Relaxed point defects in CuCd2InSe4 (Cm)

Each is one defect in a periodic cell, named by the atoms that it adds and removes. Nearby atoms may have rearranged, and its site needn't be the most stable one. Unless it was free, the lattice is the bulk crystal's, which may come from another functional.

Cd in place of one Se atom (Cd13Cu6In6Se23, charge -2), relaxed in r2SCAN+rVV10:
48
Lattice="-7.7992 -6.2912 -0.0221 7.7992 -6.2912 0.0221 1.0259 -6.2912 12.8342" pbc="T T T"
Cu -0.006 -12.576 0.033
Cd 0.616 -6.288 0.459
Se 0.26 -10.491 1.242
Se 0.259 -2.081 1.244
Se -3.914 -6.29 2.023
Se 3.907 -8.308 2.088
Se 3.908 -4.274 2.089
Cd -5.301 -8.413 2.639
Cd 2.497 -10.46 2.665
In -1.198 -6.296 2.699
Cd 2.181 -6.29 2.707
In -1.537 -10.384 3.166
In 6.26 -8.49 3.19
Se -1.552 -12.582 4.683
Se -1.512 -8.257 4.709
Se -1.514 -4.328 4.707
Se -5.453 -8.391 5.245
Se 2.347 -10.479 5.27
Se 2.451 -6.289 5.32
Cd 0.882 -12.58 5.701
Cd 0.913 -8.344 5.736
Cd 0.911 -4.233 5.733
Cu 4.497 -10.544 6.387
Cu -3.303 -8.338 6.361
Cu -3.244 -12.579 6.486
Se -3.087 -10.441 7.558
Se 4.71 -8.432 7.574
Se 4.658 -12.587 7.704
Se 0.478 -12.584 8.355
Se 0.579 -8.379 8.382
Se 0.578 -4.205 8.38
Cd -0.936 -14.731 9.035
Cd -0.933 -10.435 9.039
Cd -0.904 -6.292 9.084
In 2.812 -12.582 9.516
In -4.824 -10.469 9.496
In 2.978 -8.403 9.519
Se -5.029 -12.581 11.081
Se 2.735 -14.656 11.171
Se 2.737 -10.508 11.17
Se -1.282 -14.707 11.615
Se -1.274 -10.468 11.62
Se 6.702 -12.588 11.699
Cd 5.169 -14.614 12.309
Cd -2.671 -12.587 12.279
Cd 5.168 -10.564 12.309
Cu 0.816 -15.033 12.588
Cu 0.823 -10.12 12.591

Cd in place of one Se atom (Cd13Cu6In6Se23, charge -4), relaxed in r2SCAN+rVV10:
48
Lattice="-7.7992 -6.2912 -0.0221 7.7992 -6.2912 0.0221 1.0259 -6.2912 12.8342" pbc="T T T"
Cd 0.507 -6.314 0.321
Se 0.261 -2.012 1.249
Se 0.218 -10.625 1.304
Se 3.854 -8.249 2.085
Se -3.936 -6.262 2.07
Se 3.848 -4.292 2.088
In -1.132 -6.359 2.642
Cd 2.476 -10.426 2.711
Cd -5.311 -8.394 2.687
Cd 1.994 -6.27 2.698
In -1.591 -10.525 3.145
In 6.236 -8.374 3.113
Se -1.475 -4.191 4.529
Se -1.488 -8.421 4.595
Se -1.591 -12.605 4.775
Se 2.34 -10.454 5.319
Se -5.466 -8.374 5.296
Se 2.395 -6.266 5.346
Cd 0.855 -12.557 5.837
Cd 0.857 -8.322 5.813
Cd 0.842 -4.215 5.794
Cu 4.549 -10.446 6.328
Cu -3.284 -8.335 6.369
Cu -3.366 -12.547 6.583
Se -2.314 -6.247 6.941
Se -3.131 -10.393 7.631
Se 4.691 -8.414 7.629
Se 0.607 -12.553 8.457
Se 8.405 -10.432 8.467
Se 0.61 -8.405 8.46
Cd -0.889 -14.615 9.004
Cd -0.904 -10.5 9.009
Cd -0.889 -6.273 9.085
In 3.446 -12.734 9.212
In -4.837 -10.361 9.627
In 2.99 -8.543 9.624
Se -4.992 -12.605 11.051
Se 2.627 -10.587 11.267
Se 2.567 -14.693 11.386
Se -1.352 -14.742 11.6
Se -1.32 -10.435 11.612
Se 6.642 -12.596 11.694
Cd 5.036 -14.624 12.283
Cd -2.661 -12.584 12.324
Cd 5.044 -10.573 12.289
Cu 0.752 -10.061 12.642
Cu 0.646 -15.145 12.747
Cu 1.021 -6.308 12.752

Cd in place of one Se atom (Cd13Cu6In6Se23, charge -1, atomic moments summing to 0.5 μB), relaxed in r2SCAN+rVV10:
48
Lattice="-7.7992 -6.2912 -0.0221 7.7992 -6.2912 0.0221 1.0259 -6.2912 12.8342" pbc="T T T"
Cu -0.004 -12.577 0.039
Cd 0.507 -6.285 0.426
Se 0.255 -10.515 1.282
Se 0.255 -2.056 1.287
Se 3.867 -8.34 2.033
Se -3.795 -6.292 2.038
Se 3.869 -4.244 2.034
Cd 2.519 -10.527 2.678
Cd -5.279 -8.349 2.657
Cd 2.212 -6.29 2.662
In -1.127 -6.29 2.897
In -1.586 -10.436 3.147
In 6.21 -8.435 3.17
Se -1.563 -12.581 4.7
Se -1.566 -8.368 4.738
Se -1.569 -4.213 4.738
Se 2.347 -10.484 5.273
Se -5.448 -8.392 5.252
Se 2.347 -6.291 5.275
Cd 0.894 -12.585 5.712
Cd 0.872 -8.394 5.73
Cd 0.87 -4.188 5.729
Cu -3.341 -12.58 6.417
Cu 4.469 -10.507 6.438
Cu -3.326 -8.359 6.416
Se -3.118 -10.482 7.572
Se 4.682 -8.388 7.595
Se 4.649 -12.579 7.688
Se 0.487 -12.585 8.357
Se 8.335 -10.495 8.397
Se 0.537 -8.385 8.376
Cd -0.95 -14.706 9.048
Cd -0.95 -10.465 9.047
Cd -0.932 -6.294 9.085
In 2.818 -12.584 9.513
In -4.883 -10.516 9.461
In 2.918 -8.364 9.484
Se 2.814 -14.708 11.122
Se -5.013 -12.585 11.115
Se 2.814 -10.461 11.123
Se -1.18 -14.676 11.639
Se -1.175 -10.496 11.639
Se 6.718 -12.587 11.697
Cd 5.241 -14.652 12.26
Cd -2.634 -12.585 12.284
Cd 5.241 -10.523 12.262
Cu 0.927 -15.079 12.574
Cu 0.929 -10.069 12.575

Cd in place of one Se atom (Cd13Cu6In6Se23, charge -3, atomic moments summing to 0.5 μB), relaxed in r2SCAN+rVV10:
48
Lattice="-7.7992 -6.2912 -0.0221 7.7992 -6.2912 0.0221 1.0259 -6.2912 12.8342" pbc="T T T"
Cd 0.475 -6.317 0.289
Se 0.238 -10.628 1.321
Se 0.266 -1.986 1.296
Se 3.83 -8.29 2.048
Se 3.827 -4.26 2.046
Se -3.795 -6.269 2.074
Cd 2.075 -6.273 2.638
Cd 2.51 -10.499 2.722
Cd -5.277 -8.332 2.699
In -1.068 -6.309 2.879
In -1.608 -10.548 3.132
In 6.209 -8.347 3.125
Se -1.56 -8.495 4.64
Se -1.554 -4.1 4.623
Se -1.615 -12.598 4.778
Se 2.325 -10.467 5.322
Se -5.49 -8.373 5.293
Se 2.3 -6.277 5.284
Cd 0.81 -8.369 5.792
Cd 0.808 -4.186 5.788
Cd 0.837 -12.561 5.858
Cu 4.482 -10.441 6.421
Cu -3.336 -8.383 6.398
Cu -3.435 -12.56 6.498
Se -2.364 -6.271 6.909
Se -3.16 -10.451 7.644
Se 4.656 -8.379 7.664
Se 0.545 -8.405 8.439
Se 0.628 -12.561 8.473
Se 8.35 -10.443 8.459
Cd -0.901 -14.592 9.028
Cd -0.919 -10.539 9.03
Cd -0.948 -6.274 9.069
In 3.471 -12.685 9.202
In -4.901 -10.443 9.571
In 2.902 -8.468 9.574
Se -4.994 -12.604 11.098
Se 2.695 -10.48 11.211
Se 2.676 -14.772 11.285
Se -1.252 -14.712 11.636
Se -1.227 -10.457 11.645
Se 6.652 -12.587 11.684
Cd 5.101 -10.528 12.249
Cd 5.109 -14.65 12.253
Cd -2.631 -12.578 12.313
Cu 0.85 -10.028 12.648
Cu 0.792 -15.18 12.671
Cu 1.003 -6.302 12.772

Cd in place of one In atom (Cd13Cu6In5Se24, charge -1), relaxed in r2SCAN+rVV10:
48
Lattice="-7.7992 -6.2912 -0.0221 7.7992 -6.2912 0.0221 1.0259 -6.2912 12.8342" pbc="T T T"
Cu 0.006 -8.376 0.05
Cu -0.006 -12.574 0.056
Cu 0.002 -4.182 0.051
Se 0.207 -10.477 1.242
Se 0.27 -6.284 1.183
Se 0.207 -2.093 1.244
Se -3.955 -6.306 1.922
Se 3.87 -8.4 1.963
Se 3.869 -4.209 1.961
Cd -5.372 -8.378 2.647
Cd 2.425 -10.527 2.667
Cd 2.387 -6.307 2.673
In -1.597 -10.458 3.1
In 6.204 -8.429 3.124
Cd -1.556 -6.295 3.055
Se -1.602 -12.589 4.696
Se -1.606 -8.421 4.729
Se -1.602 -4.172 4.733
Se -5.473 -8.395 5.244
Se 2.324 -10.484 5.263
Se 2.309 -6.299 5.267
Cd 0.867 -12.586 5.703
Cd 0.836 -8.402 5.698
Cd 0.842 -4.19 5.701
Cu -3.374 -12.584 6.412
Cu -3.36 -8.399 6.433
Cu 4.434 -10.476 6.451
Se 4.642 -12.584 7.648
Se -3.161 -10.5 7.637
Se 4.639 -8.379 7.658
Se 0.493 -12.587 8.349
Se 8.293 -10.492 8.375
Se 0.493 -8.391 8.35
Cd -0.964 -14.687 9.089
Cd -0.965 -10.488 9.091
Cd -0.964 -6.296 9.088
In 2.834 -12.583 9.502
In -4.967 -10.496 9.484
In 2.83 -8.38 9.503
Se 2.793 -14.689 11.133
Se -5.017 -12.584 11.126
Se 2.792 -10.478 11.132
Se -1.073 -14.683 11.67
Se 6.717 -12.588 11.695
Se -1.074 -10.494 11.671
Cd 5.261 -14.691 12.169
Cd -2.544 -12.59 12.171
Cd 5.261 -10.484 12.167

In in place of one Se atom (Cd12Cu6In7Se23, charge -1), relaxed in r2SCAN+rVV10:
48
Lattice="-7.7992 -6.2912 -0.0221 7.7992 -6.2912 0.0221 1.0259 -6.2912 12.8342" pbc="T T T"
Cu 0 -12.576 0.059
In 0.448 -6.293 0.575
Se 0.269 -10.474 1.247
Se 0.267 -2.105 1.242
Se -3.93 -6.29 2.039
Se 3.913 -8.318 2.058
Se 3.912 -4.265 2.061
Cd 2.503 -10.451 2.689
Cd -5.298 -8.421 2.663
Cd 2.184 -6.292 2.707
In -1.285 -6.293 2.864
In -1.551 -10.406 3.135
In 6.249 -8.469 3.156
Se -1.54 -12.583 4.676
Se -1.538 -8.332 4.741
Se -1.542 -4.251 4.744
Se 2.347 -10.474 5.284
Se -5.447 -8.399 5.26
Se 2.443 -6.29 5.316
Cd 0.902 -12.583 5.689
Cd 0.915 -8.343 5.725
Cd 0.914 -4.235 5.721
Cu 4.48 -10.514 6.426
Cu -3.314 -8.349 6.4
Cu -3.245 -12.574 6.457
Se -3.102 -10.458 7.583
Se 4.698 -8.403 7.602
Se 4.664 -12.579 7.691
Se 0.483 -12.584 8.34
Se 0.553 -8.373 8.372
Se 0.552 -4.212 8.369
Cd -0.933 -14.716 9.039
Cd -0.932 -10.451 9.036
Cd -0.926 -6.292 9.098
In -4.874 -10.524 9.449
In 2.811 -12.584 9.484
In 2.928 -8.348 9.472
Se 2.794 -14.713 11.095
Se -5 -12.581 11.114
Se 2.796 -10.454 11.093
Se -1.246 -14.713 11.611
Se -1.242 -10.462 11.61
Se 6.723 -12.587 11.708
Cd 5.2 -14.621 12.283
Cd -2.605 -12.586 12.298
Cd 5.199 -10.558 12.285
Cu 0.878 -15.038 12.544
Cu 0.882 -10.132 12.545

In in place of one Se atom (Cd12Cu6In7Se23, charge -3), loosely relaxed in r2SCAN+rVV10:
48
Lattice="-7.7992 -6.2912 -0.0221 7.7992 -6.2912 0.0221 1.0259 -6.2912 12.8342" pbc="T T T"
Cu 0.145 -8.392 0.018
Cu 0.119 -4.191 0.005
Cu -7.526 -6.273 0.178
Se 0.244 -6.287 1.194
Se 0.141 -2.168 1.343
Se 0.224 -10.381 1.37
In -4.794 -6.46 1.51
Se 3.909 -4.521 1.924
Se 3.86 -8.411 1.989
In -2.159 -6.162 2.543
Cd -5.259 -8.729 2.728
Cd 2.271 -6.452 2.726
Cd 2.559 -10.562 2.914
In -1.636 -10.358 3.105
In 6.158 -8.366 3.192
Se -1.769 -8.222 4.602
Se -1.6 -12.5 4.728
Se -1.689 -4.195 4.686
Se -5.543 -8.431 5.327
Se 2.279 -6.266 5.297
Se 2.207 -10.318 5.48
Cd 0.895 -12.543 5.626
Cd 0.613 -8.257 5.677
Cd 0.718 -4.204 5.694
Cu -3.387 -12.536 6.429
Cu -3.379 -8.338 6.421
Cu 4.421 -10.45 6.471
Se -3.178 -10.438 7.61
Se 4.628 -8.337 7.63
Se 4.664 -12.545 7.69
Se 0.549 -12.583 8.313
Se 0.463 -8.35 8.342
Se 0.494 -4.237 8.344
Cd -0.95 -14.673 8.948
Cd -0.956 -10.495 8.979
Cd -0.961 -6.291 9.182
In 2.856 -12.559 9.546
In -4.967 -10.537 9.515
In 2.82 -8.244 9.526
Se 2.94 -14.679 11.13
Se 2.903 -10.423 11.108
Se -4.721 -12.531 11.242
Se -0.843 -14.857 11.508
Se -0.906 -10.46 11.55
Se 6.904 -12.618 11.792
Cd 5.401 -14.72 12.22
Cd 5.361 -10.516 12.16
Cd -2.051 -12.697 12.286

In in place of one Se atom (Cd12Cu6In7Se23, charge -2, atomic moments summing to 0.6 μB), loosely relaxed in r2SCAN+rVV10:
48
Lattice="-7.7992 -6.2912 -0.0221 7.7992 -6.2912 0.0221 1.0259 -6.2912 12.8342" pbc="T T T"
Cu 0.139 -8.371 0.016
Cu -7.529 -6.285 0.117
Se 0.292 -6.296 1.207
Se 0.222 -10.414 1.317
Se 0.17 -2.18 1.291
In -4.734 -6.329 1.536
Se 3.871 -4.219 1.949
Se 3.844 -8.425 1.969
In -2.054 -6.263 2.609
Cd 2.409 -6.313 2.65
Cd -5.457 -8.549 2.887
Cd 2.408 -10.453 2.985
In -1.611 -10.424 3.11
In 6.164 -8.419 3.142
Se -1.686 -8.311 4.633
Se -1.607 -12.566 4.7
Se -1.676 -4.232 4.655
Se 2.322 -6.273 5.238
Se 2.237 -10.379 5.547
Se -5.542 -8.451 5.459
Cd 0.86 -12.571 5.682
Cd 0.704 -8.264 5.685
Cd 0.721 -4.265 5.69
Cu -3.385 -12.559 6.416
Cu -3.312 -8.362 6.434
Cu 4.488 -10.476 6.469
Se -3.157 -10.472 7.601
Se 4.64 -8.358 7.626
Se 4.697 -12.569 7.696
Se 0.462 -8.331 8.345
Se 0.531 -12.58 8.352
Se 8.27 -10.532 8.36
Cd -0.953 -14.677 8.983
Cd -0.952 -10.479 8.994
Cd -0.956 -6.282 9.234
In 2.863 -12.576 9.516
In -4.981 -10.533 9.453
In 2.811 -8.319 9.473
Se 2.91 -14.699 11.101
Se -4.804 -12.573 11.105
Se 2.894 -10.448 11.099
Se -0.867 -14.814 11.542
Se -0.919 -10.45 11.562
Se 6.856 -12.605 11.841
Cd 5.36 -14.725 12.182
Cd -2.149 -12.66 12.213
Cd 5.347 -10.487 12.157
Cu 1.134 -10.527 12.826

In in place of one Cu atom (Cd12Cu5In7Se24, charge +2), loosely relaxed in r2SCAN+rVV10:
48
Lattice="-7.7992 -6.2912 -0.0221 7.7992 -6.2912 0.0221 1.0259 -6.2912 12.8342" pbc="T T T"
Cu 0.023 -8.336 0.007
Cu 0.022 -4.22 -0.001
Se 0.227 -6.281 1.233
Se 0.245 -10.376 1.348
Se 0.244 -2.202 1.351
Se 3.859 -8.368 1.95
Se -3.929 -6.301 1.899
Se 3.863 -4.233 1.947
Cd 2.378 -6.3 2.725
Cd 2.533 -10.5 2.772
Cd -5.263 -8.398 2.75
In -1.589 -6.291 3.069
In -1.67 -10.478 3.171
In 6.126 -8.398 3.193
Se -1.614 -12.583 4.747
Se -1.635 -8.367 4.729
Se -1.634 -4.216 4.729
Se 2.314 -10.485 5.317
Se -5.485 -8.394 5.295
Se 2.308 -6.294 5.288
Cd 0.867 -12.585 5.733
Cd 0.85 -8.387 5.699
Cd 0.85 -4.201 5.7
Cu -3.391 -12.576 6.436
Cu 4.422 -10.487 6.49
Cu -3.379 -8.375 6.469
Se -3.143 -10.486 7.604
Se 4.657 -8.377 7.624
Se 4.636 -12.577 7.664
Se 0.474 -8.41 8.337
Se 0.492 -12.582 8.357
Se 8.276 -10.464 8.36
Cd -0.918 -6.289 8.972
Cd -0.97 -14.66 9.061
Cd -0.972 -10.506 9.061
In -4.981 -10.393 9.385
In 2.817 -8.478 9.4
In 2.818 -12.58 9.49
Se -4.851 -12.583 10.985
Se 2.794 -14.68 11.128
Se 2.797 -10.48 11.124
Se -1.019 -14.705 11.644
Se 6.559 -12.586 11.61
Se -1.023 -10.466 11.644
Cd 5.209 -14.8 12.177
Cd -2.394 -12.587 12.154
Cd 5.212 -10.37 12.175
In 1.016 -6.29 12.809

In in place of one Cd atom (Cd11Cu6In7Se24, charge +1), loosely relaxed in r2SCAN+rVV10:
48
Lattice="-7.7992 -6.2912 -0.0221 7.7992 -6.2912 0.0221 1.0259 -6.2912 12.8342" pbc="T T T"
Cu 0.004 -12.579 0.016
Cu 0.006 -8.385 0.026
Cu 0.006 -4.189 0.024
Se 0.228 -10.486 1.214
Se 0.22 -6.288 1.216
Se 0.23 -2.093 1.215
Se -3.926 -6.301 1.926
Se 3.872 -8.396 1.967
Se 3.872 -4.205 1.963
Cd -5.374 -8.393 2.633
Cd 2.424 -10.502 2.652
Cd 2.401 -6.3 2.671
In -1.582 -10.454 3.053
In 6.22 -8.424 3.075
In -1.587 -6.295 3.063
Se -1.562 -12.584 4.734
Se -1.641 -8.387 4.717
Se -1.628 -4.201 4.714
Se 2.289 -10.519 5.276
Se -5.506 -8.361 5.257
Se 2.329 -6.296 5.256
Cd 0.825 -8.364 5.727
Cd 0.835 -4.226 5.736
In 0.874 -12.588 5.762
Cu -3.374 -12.584 6.428
Cu 4.42 -10.49 6.472
Cu -3.384 -8.371 6.481
Se -3.181 -10.486 7.622
Se 4.621 -8.389 7.642
Se 4.651 -12.575 7.665
Se 0.48 -12.582 8.329
Se 0.483 -8.393 8.348
Se 8.282 -10.485 8.376
Cd -0.999 -14.712 9.085
Cd -1.002 -10.453 9.086
Cd -0.95 -6.295 9.114
In 2.857 -12.584 9.516
In -4.982 -10.486 9.484
In 2.817 -8.387 9.503
Se 2.795 -14.68 11.137
Se -5.004 -12.582 11.111
Se 2.794 -10.486 11.133
Se -1.069 -14.674 11.663
Se 6.712 -12.584 11.711
Se -1.071 -10.494 11.663
Cd -2.536 -12.584 12.119
Cd 5.266 -10.475 12.149
Cd 5.266 -14.691 12.156

In in place of one Cd atom (Cd11Cu6In7Se24, charge -1), loosely relaxed in r2SCAN+rVV10:
48
Lattice="-7.7992 -6.2912 -0.0221 7.7992 -6.2912 0.0221 1.0259 -6.2912 12.8342" pbc="T T T"
Cu -0.022 -8.381 0.039
Cu -0.024 -4.191 0.03
Cu 7.765 -6.289 0.056
Se 0.243 -10.484 1.187
Se 0.279 -6.287 1.216
Se 0.246 -2.097 1.186
Se -3.876 -6.296 1.915
Se 3.882 -8.354 1.956
Se 3.884 -4.237 1.956
Cd 2.427 -10.515 2.644
Cd -5.37 -8.369 2.623
In 2.466 -6.294 2.627
In -1.485 -10.5 3.156
In 6.315 -8.382 3.176
In -1.538 -6.296 3.183
Se -1.645 -12.586 4.752
Se -1.67 -8.407 4.754
Se -1.67 -4.183 4.753
Se 2.312 -10.483 5.239
Se -5.488 -8.396 5.217
Se 2.295 -6.294 5.187
Cd 0.836 -12.585 5.729
Cd 0.795 -8.422 5.711
Cd 0.794 -4.166 5.711
Cu -3.399 -12.576 6.429
Cu 4.401 -10.471 6.483
Cu -3.4 -8.386 6.461
Se 4.642 -12.576 7.641
Se -3.161 -10.489 7.625
Se 4.639 -8.373 7.65
Se 0.515 -8.384 8.346
Se 0.511 -12.584 8.362
Se 8.313 -10.496 8.368
Cd -0.946 -14.685 9.062
Cd -0.949 -10.484 9.062
Cd -0.959 -6.295 9.055
In 2.873 -12.585 9.542
In -4.933 -10.493 9.524
In 2.866 -8.384 9.548
Se 2.744 -14.685 11.148
Se -5.06 -12.584 11.133
Se 2.749 -10.485 11.148
Se -1.097 -14.682 11.668
Se 6.698 -12.586 11.675
Se -1.101 -10.487 11.668
Cd 5.21 -14.676 12.114
Cd -2.593 -12.587 12.105
Cd 5.214 -10.494 12.114

Cd in place of one Cu atom (Cd25Cu11In12Se48, charge +1), relaxed in r2SCAN+rVV10:
96
Lattice="6.7733 0 -12.8121 3.3867 12.5823 -6.4061 8.825 0 12.8564" pbc="T T T"
In 8.503 10.46 -16.065
Se 8.535 8.362 -14.477
Se 12.478 10.481 -13.901
Cd 11.023 8.375 -13.495
Cu 6.785 4.266 -12.788
Cu 6.766 8.396 -12.757
Se 7.007 6.319 -11.558
Se 7.025 10.49 -11.595
Se 7.014 2.271 -11.439
Se 10.653 4.213 -10.868
Se 10.634 8.382 -10.868
Cd 9.284 2.115 -10.055
Cd 9.199 6.294 -10.099
Cd 9.205 10.478 -10.111
In 5.188 10.414 -9.801
In 5.116 2.124 -9.659
In 5.171 6.286 -9.741
In 12.968 8.376 -9.726
Se 5.152 0 -8.079
Se 5.149 4.221 -8.071
Se 12.956 6.291 -8.081
Se 5.16 8.382 -8.105
Se 12.928 10.476 -8.098
Se 16.68 12.58 -7.619
Se 9.092 2.1 -7.495
Se 9.108 6.29 -7.522
Se 9.115 10.457 -7.531
Cd 7.637 0 -7.08
Cd 7.637 4.206 -7.089
Cd 7.636 8.376 -7.094
Cd 15.36 10.389 -7.056
Cu 3.381 0.006 -6.352
Cu 3.381 4.198 -6.351
Cu 3.396 8.325 -6.381
Cu 11.213 2.111 -6.33
Cu 11.216 6.296 -6.331
Cu 11.214 10.482 -6.325
Se 11.399 0.002 -5.167
Se 3.639 2.102 -5.188
Se 3.621 6.272 -5.151
Se 11.414 4.201 -5.146
Se 11.422 8.388 -5.144
Se 3.628 10.319 -5.034
Se 7.247 -0.001 -4.451
Se 7.248 4.199 -4.462
Se 7.267 8.369 -4.462
Se 15.054 6.295 -4.438
Se 15.041 10.49 -4.427
Cd 5.818 2.102 -3.704
Cd 13.596 4.21 -3.693
Cd 5.814 6.287 -3.693
Cd 13.599 8.378 -3.682
Cd 5.897 10.466 -3.649
In 1.801 2.168 -3.395
In 9.589 0 -3.314
In 9.581 4.205 -3.319
In 1.784 6.3 -3.335
In 9.601 8.382 -3.308
Se 1.921 0 -1.839
Se 9.541 2.104 -1.691
Se 1.774 4.2 -1.7
Se 9.569 6.289 -1.674
Se 9.56 10.483 -1.681
Se 5.728 2.124 -1.124
Se 13.512 4.206 -1.111
Se 5.721 6.292 -1.116
Se 13.503 8.388 -1.104
Cd 4.344 -0.001 -0.668
Cd 11.974 2.189 -0.652
Cd 4.25 4.205 -0.688
Cd 12.037 6.299 -0.665
Cd 12.036 10.48 -0.684
Cd 15.568 0.005 0.078
Cu 7.827 2.109 0.082
Cu 7.83 6.293 0.075
Cu 7.827 10.477 0.075
Se 8.021 0.003 1.253
Se 8.035 4.201 1.263
Se 8.028 8.386 1.261
Se 3.861 0 1.941
Se 11.655 2.091 1.978
Se 11.667 6.285 1.968
Se 11.664 10.462 1.958
Cd 10.237 12.58 2.61
Cd 10.195 -0.001 2.725
Cd 10.213 4.201 2.725
Cd 10.21 8.37 2.713
In 6.209 0.001 3.1
In 6.213 4.2 3.098
Se 6.173 2.098 4.725
Se 10.109 -0.001 5.306
Se 10.116 4.192 5.303
Se 10.124 8.374 5.295
Cd 8.649 2.099 5.723
Cd 8.649 6.28 5.741
Se 8.276 2.118 8.365

Cu in place of one Cd atom (Cd23Cu13In12Se48, charge -1), relaxed in r2SCAN+rVV10:
96
Lattice="6.7733 0 -12.8121 3.3867 12.5823 -6.4061 8.825 0 12.8564" pbc="T T T"
Se 8.529 8.395 -14.521
Se 8.545 12.58 -14.517
Cd 11.009 8.396 -13.521
Cd 11.011 12.581 -13.527
Cu 6.765 0.002 -12.765
Cu 6.765 4.19 -12.766
Cu 6.765 8.406 -12.768
Se 6.984 2.096 -11.565
Se 6.996 6.297 -11.582
Se 6.995 10.509 -11.587
Se 10.643 4.189 -10.871
Se 10.641 8.393 -10.877
Cd 9.192 2.081 -10.13
Cd 9.196 6.29 -10.128
Cd 9.187 10.493 -10.121
In 5.171 10.489 -9.75
In 5.173 6.284 -9.739
In 12.982 8.398 -9.72
Se 5.142 4.183 -8.116
Se 12.959 6.29 -8.096
Se 5.153 8.39 -8.108
Se 12.957 10.484 -8.081
Se 5.152 12.581 -8.104
Se 9.106 2.094 -7.542
Se 9.091 6.29 -7.541
Se 9.122 10.495 -7.53
Cd 7.623 4.182 -7.116
Cd 7.641 8.404 -7.104
Cd 15.416 10.498 -6.975
Cu 3.38 4.18 -6.361
Cu 3.379 8.396 -6.359
Cu 11.218 2.098 -6.348
Cu 11.209 6.299 -6.344
Cu 11.227 10.529 -6.297
Se 11.42 0.001 -5.152
Se 3.609 2.075 -5.181
Se 11.419 4.197 -5.156
Se 3.61 6.288 -5.176
Se 11.42 8.394 -5.15
Se 3.597 10.49 -5.159
Se 7.265 -0.001 -4.474
Se 7.254 4.187 -4.472
Se 7.255 8.391 -4.465
Se 15.042 6.309 -4.434
Se 14.936 10.661 -4.385
Cd 5.801 2.086 -3.715
Cd 13.619 4.18 -3.699
Cd 5.809 6.29 -3.721
Cd 13.643 8.468 -3.711
Cd 5.805 10.499 -3.724
Cu 13.563 12.564 -3.728
In 9.6 0 -3.307
In 1.785 2.092 -3.344
In 9.595 4.184 -3.314
In 1.786 6.296 -3.333
In 9.6 8.404 -3.31
In 17.3 10.5 -3.326
Se 9.571 2.095 -1.675
Se 1.768 4.189 -1.702
Se 9.572 6.289 -1.69
Se 9.587 10.495 -1.687
Se 13.548 12.58 -1.343
Se 13.495 -0.001 -1.125
Se 5.736 2.086 -1.124
Se 13.487 4.169 -1.114
Se 5.705 6.291 -1.134
Se 13.491 8.385 -1.12
Se 5.718 10.485 -1.136
Cd 4.249 -0.001 -0.691
Cd 4.255 4.176 -0.697
Cd 12.05 6.286 -0.666
Cd 12.1 10.553 -0.726
Cd 12.028 2.08 -0.564
Cu 7.842 2.053 0.108
Cu 7.823 6.287 0.064
Cu 7.831 10.488 0.058
Se 8.203 -0.001 1.332
Se 8.034 4.189 1.255
Se 8.033 8.388 1.251
Se 3.896 -0.001 1.945
Se 11.676 10.486 1.926
Se 11.545 1.903 2.024
Se 11.654 6.265 1.973
Cd 10.259 4.102 2.692
Cd 10.233 8.395 2.707
Cd 10.235 12.58 2.706
In 6.286 0 3.044
In 13.911 2.079 3.078
In 6.214 4.177 3.096
Se 6.201 2.085 4.719
Se 10.107 4.195 5.284
Se 10.101 8.409 5.292
Cd 8.716 2.026 5.679
Cd 8.664 6.291 5.74
Cu 12.153 0.001 6.428
Se 8.291 2.091 8.331

One Cu vacancy (Cd24Cu11In12Se48, charge -1), loosely relaxed in r2SCAN+rVV10:
95
Lattice="6.7733 0 -12.8121 3.3867 12.5823 -6.4061 8.825 0 12.8564" pbc="T T T"
In 8.599 10.479 -16.172
Se 8.531 8.387 -14.505
Cd 11.016 8.399 -13.517
Cu 6.766 8.406 -12.765
Cu 6.784 4.187 -12.722
Se 6.985 2.073 -11.599
Se 6.996 6.316 -11.577
Se 7 10.497 -11.578
Se 10.641 4.19 -10.872
Se 10.643 8.391 -10.872
Cd 9.132 2.106 -10.146
Cd 9.193 6.288 -10.129
Cd 9.192 10.491 -10.121
In 5.217 2.112 -9.768
In 5.183 6.305 -9.727
In 12.98 8.399 -9.72
In 5.181 10.527 -9.733
Se 5.149 0.004 -8.116
Se 5.147 4.201 -8.099
Se 12.961 6.292 -8.092
Se 5.139 8.405 -8.101
Se 12.977 10.49 -8.084
Se 9.107 2.096 -7.546
Se 9.092 6.297 -7.541
Se 9.092 10.497 -7.535
Cd 7.624 0.002 -7.116
Cd 7.632 4.187 -7.109
Cd 7.619 8.398 -7.107
Cd 15.487 10.566 -7.096
Cu 3.397 0.016 -6.358
Cu 3.382 4.202 -6.358
Cu 11.213 2.1 -6.341
Cu 11.207 6.296 -6.345
Cu 3.395 8.417 -6.316
Cu 11.21 10.495 -6.347
Se 3.614 2.11 -5.169
Se 3.61 6.289 -5.169
Se 11.418 8.394 -5.154
Se 3.594 10.527 -5.192
Se 11.431 0.004 -5.147
Se 11.425 4.2 -5.148
Se 7.26 0.002 -4.47
Se 7.257 4.194 -4.465
Se 7.252 8.397 -4.465
Se 15.064 10.483 -4.452
Se 15.057 6.289 -4.441
Cd 5.807 2.093 -3.713
Cd 13.624 4.183 -3.683
Cd 5.808 6.297 -3.721
Cd 13.621 8.399 -3.705
Cd 5.739 10.478 -3.739
In 9.597 0.002 -3.319
In 1.794 2.062 -3.325
In 9.594 4.186 -3.314
In 1.795 6.287 -3.322
In 9.586 8.391 -3.322
Se 1.736 0.002 -1.703
Se 9.591 2.094 -1.677
Se 1.753 4.184 -1.695
Se 9.574 6.292 -1.686
Se 9.573 10.489 -1.69
Se 13.648 0 -1.059
Se 5.706 2.088 -1.128
Se 13.511 4.184 -1.101
Se 5.704 6.291 -1.133
Se 13.495 8.388 -1.121
Se 5.719 10.49 -1.139
Cd 4.193 0.001 -0.721
Cd 12.103 2.017 -0.692
Cd 4.233 4.187 -0.702
Cd 12.053 6.277 -0.67
Cd 12.045 10.492 -0.667
Cu 7.825 2.099 0.059
Cu 7.82 6.297 0.061
Cu 7.825 10.493 0.065
Se 8.038 0.005 1.261
Se 8.033 4.198 1.252
Se 8.038 8.392 1.258
Se 3.845 0 1.937
Se 11.682 2.105 1.952
Se 11.671 6.297 1.966
Se 11.667 10.502 1.959
Cd 10.25 0.005 2.702
Cd 10.237 4.186 2.701
Cd 10.236 8.401 2.723
In 6.179 0.002 3.069
In 6.201 4.195 3.084
Se 6.186 2.095 4.716
Se 10.123 0.003 5.287
Se 10.111 4.197 5.285
Se 10.122 8.401 5.305
Cd 8.658 2.094 5.741
Cd 8.667 6.306 5.735
Se 8.28 2.082 8.367
Cd 6.817 0 9.195
